Relaxed structures from a DFT study of Pt on Ge's site at the perfect screw dislocation in Ge (Fd-3m)

They can include metastable forms and reference structures, such as a clean host or a free molecule. Learned potentials proposed many of the starting structures, and made any amorphous part.

The defect in the dipole's cell (Ge575Pt), relaxed in r2SCAN:
576
Lattice="21.2816 -19.7002 2.0054 20.7081 19.7002 -2.014 0 0 16.0607" pbc="T T T"
Ge 30.176 10.257 -1.015
Ge 27.841 9.488 -0.79
Ge 13.867 6.907 -0.654
Ge 13.869 9.366 -0.719
Ge 25.528 6.211 -0.585
Ge 16.187 10.208 -0.583
Ge 23.178 10.28 -0.575
Ge 25.487 13.588 -0.615
Ge 18.557 6.138 -0.487
Ge 20.872 6.981 -0.481
Ge 20.858 9.441 -0.527
Ge 16.182 12.669 -0.549
Ge 23.167 12.743 -0.521
Ge 18.498 13.507 -0.476
Ge 18.593 3.681 -0.337
Ge 18.472 15.966 -0.34
Ge 20.779 16.818 -0.319
Ge 20.712 19.275 -0.061
Ge 16.454 0.382 -0.021
Ge 23.366 0.443 -0.018
Ge 40.804 0.403 -0.001
Ge 14.195 -0.471 0.057
Ge 5.835 0.47 0.084
Ge 30.073 0.589 0.144
Ge 25.761 -3.648 0.438
Ge 14.118 -2.935 0.379
Ge 5.713 2.92 0.374
Ge 36.072 3.627 0.381
Ge 33.758 2.76 0.492
Ge 28.069 -2.773 0.584
Ge 8.045 3.671 0.633
Ge 11.828 -6.292 0.745
Ge 11.838 -3.873 0.669
Ge 8.044 6.152 0.739
Ge 30.439 -6.926 0.91
Ge 31.364 6.988 0.858
Ge 31.366 9.444 0.94
Ge 30.448 -9.409 0.976
Ge 10.354 9.429 1.02
Ge 9.474 -6.983 1.077
Ge 10.357 6.959 1.098
Ge 32.765 -6.152 1.237
Ge 29.014 6.304 1.188
Ge 12.691 10.201 1.241
Ge 32.753 -3.672 1.337
Ge 29.01 3.893 1.256
Ge 26.679 10.287 1.274
Ge 26.675 12.756 1.339
Ge 7.064 -2.776 1.436
Ge 12.755 2.801 1.411
Ge 15.051 6.109 1.402
Ge 24.365 7 1.447
Ge 17.361 9.403 1.442
Ge 24.354 9.463 1.415
Ge 15.005 13.488 1.445
Ge 26.73 2.978 1.533
Ge 22.046 6.165 1.534
Ge 17.372 6.943 1.493
Ge 19.679 10.242 1.481
Ge 19.666 12.701 1.525
Ge 21.981 13.542 1.512
Ge 4.748 -3.643 1.557
Ge 35.089 -2.93 1.587
Ge 15.074 3.647 1.556
Ge 10.757 -0.567 1.678
Ge 19.771 2.857 1.706
Ge 22.079 3.705 1.679
Ge 21.948 16 1.658
Ge 34.954 -0.481 1.869
Ge 17.553 -0.452 2.044
Ge 2.287 0.436 1.985
Ge 12.974 0.372 1.971
Ge 19.857 0.404 1.996
Ge 37.281 0.375 1.979
Ge 26.824 0.551 1.95
Ge 24.531 -0.367 2.07
Ge 6.974 -0.341 2.115
Ge 20.036 -16.841 2.268
Ge 22.343 -15.985 2.294
Ge 22.27 -3.68 2.327
Ge 17.6 -2.908 2.287
Ge 37.248 2.824 2.342
Ge 22.318 -13.526 2.434
Ge 19.964 -6.991 2.447
Ge 15.291 -3.751 2.388
Ge 24.588 -2.826 2.398
Ge 4.542 3.739 2.388
Ge 17.657 -12.761 2.471
Ge 24.633 -12.684 2.515
Ge 17.65 -10.298 2.527
Ge 19.969 -9.454 2.488
Ge 15.304 -6.207 2.525
Ge 22.281 -6.143 2.465
Ge 15.336 -13.604 2.557
Ge 24.631 -10.222 2.553
Ge 26.948 -6.917 2.642
Ge 10.626 -2.893 2.615
Ge 32.55 3.633 2.624
Ge 12.991 -9.488 2.729
Ge 26.948 -9.378 2.7
Ge 12.992 -7.04 2.739
Ge 29.972 0.57 2.74
Ge 29.252 -3.541 2.775
Ge 9.2 3.008 2.767
Ge 32.542 6.104 2.783
Ge 29.259 -6.062 2.861
Ge 9.103 0.597 3.05
Ge 30.176 10.265 3.007
Ge 33.97 -7.044 3.24
Ge 8.299 -6.131 3.157
Ge 30.206 2.962 3.154
Ge 11.547 6.119 3.176
Ge 8.315 -3.656 3.28
Ge 11.552 3.646 3.32
Ge 27.851 7.014 3.266
Ge 13.86 9.402 3.301
Ge 27.846 9.476 3.26
Ge 31.597 -2.875 3.369
Ge 13.872 6.936 3.366
Ge 16.187 10.217 3.432
Ge 23.174 10.27 3.438
Ge 25.483 13.574 3.388
Ge 18.548 6.13 3.525
Ge 25.535 6.181 3.452
Ge 20.866 6.973 3.529
Ge 20.854 9.433 3.485
Ge 16.175 12.676 3.464
Ge 23.165 12.732 3.49
Ge 18.492 13.516 3.54
Ge 36.27 -3.753 3.586
Ge 3.543 -2.84 3.627
Ge 16.268 2.819 3.622
Ge 25.563 3.714 3.572
Ge 38.579 -2.912 3.688
Ge 23.25 2.886 3.708
Ge 18.581 3.67 3.671
Ge 18.464 15.976 3.677
Ge 20.771 16.824 3.701
Ge 38.52 -0.454 3.926
Pt 28.02 -0.397 3.855
Ge 3.377 -0.395 3.981
Ge 21.028 -0.424 4.028
Ge 16.317 0.372 3.996
Ge 23.318 0.432 4.012
Ge 33.882 0.377 3.988
Ge 40.825 0.399 3.983
Ge 20.689 19.278 3.98
Ge 13.996 -0.488 4.104
Ge 5.636 0.457 4.066
Ge 23.518 -16.81 4.274
Ge 18.856 -16.029 4.31
Ge 18.768 -3.731 4.311
Ge 21.076 -2.88 4.295
Ge 31.623 -0.544 4.272
Ge 18.79 -6.19 4.447
Ge 14.114 -2.937 4.392
Ge 5.711 2.921 4.392
Ge 36.058 3.644 4.413
Ge 18.829 -13.568 4.457
Ge 25.805 -13.503 4.525
Ge 21.146 -12.722 4.451
Ge 21.138 -10.261 4.498
Ge 23.457 -9.419 4.546
Ge 16.475 -7.029 4.52
Ge 23.449 -6.957 4.501
Ge 25.772 -3.653 4.47
Ge 14.163 -12.79 4.614
Ge 16.478 -9.489 4.551
Ge 25.771 -6.121 4.611
Ge 11.78 -3.687 4.646
Ge 33.735 2.804 4.553
Ge 28.126 -12.687 4.703
Ge 14.163 -10.333 4.686
Ge 28.125 -10.229 4.722
Ge 11.782 -6.166 4.747
Ge 28.048 -2.695 4.723
Ge 7.991 3.858 4.689
Ge 7.999 6.279 4.771
Ge 30.452 -6.971 4.91
Ge 31.351 6.933 4.862
Ge 31.352 9.404 4.948
Ge 30.451 -9.439 4.975
Ge 10.36 9.433 5.037
Ge 9.466 -6.968 5.105
Ge 10.353 6.971 5.106
Ge 32.808 -6.288 5.234
Ge 29.039 6.11 5.211
Ge 32.816 -3.867 5.304
Ge 29.049 3.616 5.292
Ge 12.69 10.213 5.285
Ge 26.66 10.309 5.286
Ge 7.074 -2.818 5.417
Ge 15.049 6.092 5.413
Ge 24.347 9.461 5.43
Ge 26.657 12.767 5.359
Ge 12.765 2.762 5.456
Ge 26.75 2.771 5.535
Ge 22.037 6.165 5.547
Ge 17.37 6.937 5.508
Ge 24.354 6.997 5.459
Ge 17.36 9.4 5.454
Ge 19.68 10.241 5.493
Ge 19.67 12.702 5.535
Ge 15.008 13.488 5.469
Ge 21.988 13.545 5.523
Ge 4.755 -3.664 5.559
Ge 35.095 -2.938 5.595
Ge 15.082 3.625 5.573
Ge 9.072 0.55 5.693
Ge 19.758 2.856 5.715
Ge 22.065 3.706 5.686
Ge 21.958 16.007 5.667
Ge 35.133 -0.473 5.897
Ge 26.838 0.258 5.856
Ge 17.546 -0.457 6.008
Ge 6.856 -0.39 5.979
Ge 24.482 -0.427 6.048
Ge 19.832 0.4 5.977
Ge 37.405 0.375 5.985
Ge 12.857 0.327 6.133
Ge 2.283 0.434 6.051
Ge 20.04 -16.847 6.276
Ge 22.347 -15.998 6.304
Ge 22.229 -3.711 6.343
Ge 17.589 -2.912 6.292
Ge 37.267 2.819 6.347
Ge 22.322 -13.538 6.446
Ge 15.283 -3.761 6.406
Ge 24.535 -2.87 6.402
Ge 4.537 3.737 6.401
Ge 17.652 -12.759 6.49
Ge 24.637 -12.697 6.53
Ge 17.645 -10.3 6.545
Ge 19.961 -9.461 6.506
Ge 19.95 -7.005 6.467
Ge 15.298 -6.22 6.532
Ge 22.263 -6.165 6.483
Ge 15.333 -13.597 6.587
Ge 24.627 -10.239 6.568
Ge 9.202 2.874 6.635
Ge 12.974 -9.503 6.713
Ge 26.952 -9.429 6.711
Ge 12.976 -7.041 6.702
Ge 26.945 -6.966 6.655
Ge 29.264 -3.705 6.743
Ge 32.498 3.632 6.691
Ge 10.627 -3.02 6.779
Ge 32.519 6.107 6.814
Ge 29.269 -6.165 6.865
Ge 31.683 -0.62 6.939
Ge 30.171 10.242 7.013
Ge 10.728 -0.611 7.066
Ge 8.277 -6.128 7.183
Ge 31.611 -3.03 7.236
Ge 11.528 6.111 7.185
Ge 27.84 7.003 7.219
Ge 27.838 9.461 7.237
Ge 33.969 -7.029 7.302
Ge 8.275 -3.658 7.329
Ge 30.186 2.858 7.346
Ge 11.513 3.636 7.304
Ge 13.869 9.363 7.309
Ge 25.539 6.138 7.429
Ge 13.867 6.905 7.375
Ge 16.186 10.208 7.447
Ge 25.486 13.589 7.414
Ge 18.554 6.138 7.542
Ge 20.87 6.98 7.546
Ge 20.856 9.441 7.502
Ge 23.176 10.279 7.451
Ge 16.182 12.669 7.478
Ge 23.166 12.743 7.508
Ge 36.271 -3.754 7.598
Ge 3.564 -2.843 7.631
Ge 16.283 2.826 7.648
Ge 25.562 3.656 7.552
Ge 18.498 13.508 7.553
Ge 38.576 -2.91 7.713
Ge 23.236 2.871 7.706
Ge 18.589 3.68 7.69
Ge 18.472 15.967 7.688
Ge 20.779 16.821 7.711
Ge 33.823 0.318 7.865
Ge 38.512 -0.455 7.982
Ge 3.517 -0.394 8.002
Ge 20.971 -0.432 8.028
Ge 16.452 0.38 8.003
Ge 23.267 0.419 7.992
Ge 40.799 0.403 8.019
Ge 20.709 19.277 7.962
Ge 14.193 -0.472 8.084
Ge 27.825 -0.432 8.05
Ge 5.836 0.47 8.115
Ge 23.511 -16.808 8.299
Ge 18.865 -16.025 8.32
Ge 18.749 -3.732 8.326
Ge 21.054 -2.885 8.309
Ge 30.034 0.539 8.31
Ge 14.115 -2.937 8.409
Ge 5.713 2.918 8.405
Ge 36.066 3.621 8.417
Ge 18.834 -13.568 8.468
Ge 25.806 -13.505 8.55
Ge 21.148 -12.725 8.462
Ge 21.137 -10.267 8.511
Ge 16.46 -7.033 8.538
Ge 23.445 -6.969 8.514
Ge 18.775 -6.191 8.462
Ge 25.749 -3.675 8.468
Ge 33.751 2.755 8.535
Ge 14.143 -12.779 8.635
Ge 16.468 -9.493 8.568
Ge 23.454 -9.427 8.56
Ge 25.764 -6.135 8.617
Ge 28.076 -2.844 8.65
Ge 14.141 -10.31 8.701
Ge 11.836 -3.878 8.698
Ge 8.046 3.668 8.665
Ge 28.12 -12.671 8.771
Ge 28.123 -10.219 8.771
Ge 11.824 -6.299 8.774
Ge 8.044 6.147 8.772
Ge 30.463 -6.987 8.933
Ge 31.348 6.967 8.892
Ge 30.461 -9.45 9.001
Ge 31.356 9.429 8.971
Ge 9.47 -6.995 9.106
Ge 10.359 6.95 9.133
Ge 10.359 9.416 9.059
Ge 28.996 6.269 9.222
Ge 32.775 -6.173 9.265
Ge 28.984 3.847 9.293
Ge 12.695 10.192 9.273
Ge 26.679 10.281 9.295
Ge 32.775 -3.694 9.359
Ge 12.755 2.803 9.444
Ge 15.051 6.109 9.433
Ge 24.357 9.45 9.43
Ge 26.674 12.752 9.364
Ge 7.063 -2.775 9.467
Ge 17.372 6.943 9.524
Ge 24.368 6.981 9.453
Ge 17.36 9.403 9.472
Ge 19.678 10.243 9.511
Ge 15.01 13.484 9.477
Ge 21.979 13.544 9.541
Ge 4.747 -3.643 9.588
Ge 35.105 -2.937 9.614
Ge 26.709 2.899 9.596
Ge 15.075 3.646 9.587
Ge 22.046 6.159 9.558
Ge 19.664 12.702 9.556
Ge 10.76 -0.567 9.71
Ge 19.765 2.853 9.732
Ge 22.073 3.7 9.701
Ge 21.945 16.002 9.688
Ge 34.985 -0.487 9.887
Ge 2.285 0.438 10.011
Ge 12.978 0.373 10.003
Ge 19.835 0.4 10.027
Ge 26.627 0.44 9.957
Ge 37.301 0.375 10.001
Ge 17.538 -0.455 10.077
Ge 24.371 -0.408 10.053
Ge 6.973 -0.341 10.146
Ge 20.034 -16.842 10.296
Ge 22.341 -15.987 10.323
Ge 17.592 -2.912 10.32
Ge 15.285 -3.755 10.42
Ge 22.233 -3.704 10.351
Ge 24.539 -2.854 10.403
Ge 37.254 2.823 10.372
Ge 4.542 3.739 10.418
Ge 22.316 -13.529 10.464
Ge 17.652 -12.768 10.502
Ge 24.631 -12.689 10.545
Ge 19.961 -9.464 10.518
Ge 19.95 -7.004 10.478
Ge 22.264 -6.161 10.493
Ge 15.331 -13.61 10.589
Ge 17.643 -10.306 10.558
Ge 24.63 -10.229 10.584
Ge 15.298 -6.213 10.556
Ge 10.627 -2.895 10.645
Ge 26.947 -9.386 10.73
Ge 26.952 -6.929 10.671
Ge 32.547 3.642 10.669
Ge 12.982 -9.498 10.76
Ge 12.986 -7.047 10.77
Ge 29.311 -3.67 10.768
Ge 9.201 3.007 10.799
Ge 32.544 6.111 10.818
Ge 29.291 -6.139 10.874
Ge 30.097 0.591 10.944
Ge 30.175 10.268 11.036
Ge 9.104 0.596 11.081
Ge 8.299 -6.134 11.185
Ge 30.197 3.003 11.213
Ge 11.547 6.121 11.214
Ge 33.979 -7.054 11.271
Ge 8.315 -3.658 11.309
Ge 27.844 7.025 11.289
Ge 13.861 9.401 11.336
Ge 27.844 9.483 11.285
Ge 31.627 -2.906 11.389
Ge 11.552 3.647 11.355
Ge 13.873 6.935 11.4
Ge 25.483 13.574 11.414
Ge 25.525 6.198 11.471
Ge 20.856 9.431 11.513
Ge 16.187 10.216 11.465
Ge 23.176 10.266 11.457
Ge 16.175 12.676 11.499
Ge 23.166 12.729 11.513
Ge 36.278 -3.757 11.618
Ge 25.539 3.742 11.59
Ge 18.551 6.129 11.555
Ge 20.869 6.97 11.558
Ge 18.491 13.516 11.573
Ge 38.586 -2.912 11.719
Ge 3.541 -2.839 11.657
Ge 16.27 2.819 11.655
Ge 23.238 2.889 11.735
Ge 18.585 3.668 11.704
Ge 18.464 15.977 11.712
Ge 20.771 16.824 11.734
Ge 27.977 -0.348 11.893
Ge 38.534 -0.454 11.954
Ge 3.374 -0.394 12.01
Ge 16.323 0.374 12.037
Ge 23.279 0.437 12.04
Ge 33.976 0.376 12.019
Ge 40.835 0.401 12.012
Ge 20.688 19.278 12.014
Ge 14 -0.486 12.141
Ge 21.002 -0.424 12.065
Ge 5.633 0.458 12.096
Ge 23.518 -16.809 12.303
Ge 18.86 -16.028 12.34
Ge 18.765 -3.732 12.344
Ge 21.07 -2.879 12.326
Ge 31.767 -0.576 12.293
Ge 14.115 -2.935 12.426
Ge 5.71 2.922 12.423
Ge 36.07 3.648 12.444
Ge 18.831 -13.568 12.487
Ge 21.147 -12.721 12.482
Ge 21.139 -10.26 12.528
Ge 23.452 -6.955 12.527
Ge 18.788 -6.19 12.478
Ge 25.744 -3.642 12.476
Ge 25.805 -13.504 12.555
Ge 14.165 -12.786 12.646
Ge 16.478 -9.488 12.582
Ge 23.458 -9.417 12.575
Ge 16.474 -7.028 12.551
Ge 25.772 -6.11 12.63
Ge 28.06 -2.777 12.603
Ge 33.752 2.805 12.579
Ge 28.126 -12.688 12.734
Ge 14.163 -10.331 12.717
Ge 11.781 -3.686 12.677
Ge 7.99 3.859 12.72
Ge 28.126 -10.23 12.754
Ge 11.782 -6.165 12.777
Ge 7.999 6.28 12.802
Ge 30.463 -6.987 12.949
Ge 31.36 6.959 12.895
Ge 30.454 -9.446 13.012
Ge 31.359 9.424 12.979
Ge 9.466 -6.966 13.134
Ge 10.35 6.979 13.145
Ge 10.355 9.446 13.08
Ge 29.041 6.167 13.244
Ge 32.819 -6.298 13.265
Ge 32.829 -3.878 13.342
Ge 29.042 3.695 13.329
Ge 12.689 10.216 13.321
Ge 26.66 10.317 13.314
Ge 7.074 -2.818 13.446
Ge 15.052 6.093 13.446
Ge 26.657 12.772 13.387
Ge 12.767 2.763 13.489
Ge 17.373 6.936 13.54
Ge 24.35 7.017 13.483
Ge 17.363 9.399 13.486
Ge 24.345 9.474 13.455
Ge 19.683 10.239 13.523
Ge 15.006 13.489 13.504
Ge 4.755 -3.665 13.586
Ge 35.107 -2.938 13.627
Ge 26.715 2.93 13.597
Ge 15.084 3.625 13.606
Ge 22.04 6.169 13.579
Ge 19.671 12.7 13.566
Ge 21.991 13.541 13.552
Ge 9.07 0.55 13.724
Ge 22.069 3.71 13.722
Ge 21.959 16.004 13.697
Ge 19.764 2.858 13.751
Ge 35.189 -0.474 13.936
Ge 26.826 0.486 13.894
Ge 6.854 -0.39 14.009
Ge 24.519 -0.384 14.044
Ge 19.851 0.405 14.032
Ge 37.445 0.377 14.025
Ge 17.559 -0.453 14.054
Ge 2.282 0.435 14.083
Ge 12.857 0.329 14.167
Ge 20.045 -16.845 14.307
Ge 22.35 -15.994 14.334
Ge 17.597 -2.908 14.328
Ge 15.289 -3.755 14.439
Ge 22.254 -3.685 14.37
Ge 24.566 -2.831 14.428
Ge 37.279 2.821 14.377
Ge 4.538 3.741 14.432
Ge 22.325 -13.534 14.477
Ge 17.659 -12.752 14.52
Ge 19.969 -9.451 14.536
Ge 19.962 -6.991 14.496
Ge 22.278 -6.145 14.51
Ge 15.341 -13.591 14.616
Ge 24.64 -12.69 14.56
Ge 17.652 -10.292 14.575
Ge 24.631 -10.231 14.598
Ge 15.304 -6.213 14.563
Ge 12.981 -9.491 14.743
Ge 26.955 -9.413 14.737
Ge 12.981 -7.031 14.733
Ge 26.948 -6.946 14.678
Ge 29.262 -3.647 14.74
Ge 9.201 2.874 14.665
Ge 32.516 3.655 14.707
Ge 10.628 -3.019 14.809
Ge 32.533 6.127 14.84
Ge 29.268 -6.12 14.875
Ge 31.729 -0.607 14.907
Ge 10.727 -0.61 15.097
Ge 8.278 -6.125 15.212
Ge 11.528 6.112 15.216
Ge 33.965 -7.026 15.342
Ge 31.616 -3.01 15.255
Ge 30.2 2.92 15.347
Ge 11.512 3.637 15.335
Ge 27.841 7.04 15.257
Ge 8.276 -3.656 15.359
Ge 36.267 -3.753 15.636
Ge 25.545 3.761 15.596
Ge 38.574 -2.909 15.749
Ge 3.565 -2.844 15.661
Ge 16.287 2.827 15.681
Ge 23.25 2.894 15.748
Ge 33.845 0.325 15.88
Ge 38.519 -0.456 16.029
Ge 3.516 -0.395 16.034
Ge 27.854 -0.353 16.013
Ge 21.041 -0.414 16.078
Ge 23.512 -16.806 16.33
Ge 21.084 -2.869 16.345
Ge 18.873 -16.02 16.351
Ge 18.772 -3.718 16.358
Ge 18.84 -13.562 16.499
Ge 21.154 -12.718 16.493
Ge 21.144 -10.258 16.541
Ge 23.455 -6.954 16.543
Ge 18.789 -6.179 16.493
Ge 25.807 -13.5 16.58
Ge 16.477 -9.482 16.598
Ge 23.46 -9.415 16.589
Ge 16.472 -7.022 16.568
Ge 25.773 -6.113 16.644
Ge 14.155 -12.765 16.663
Ge 14.151 -10.298 16.73
Ge 28.121 -12.662 16.8
Ge 28.122 -10.207 16.798
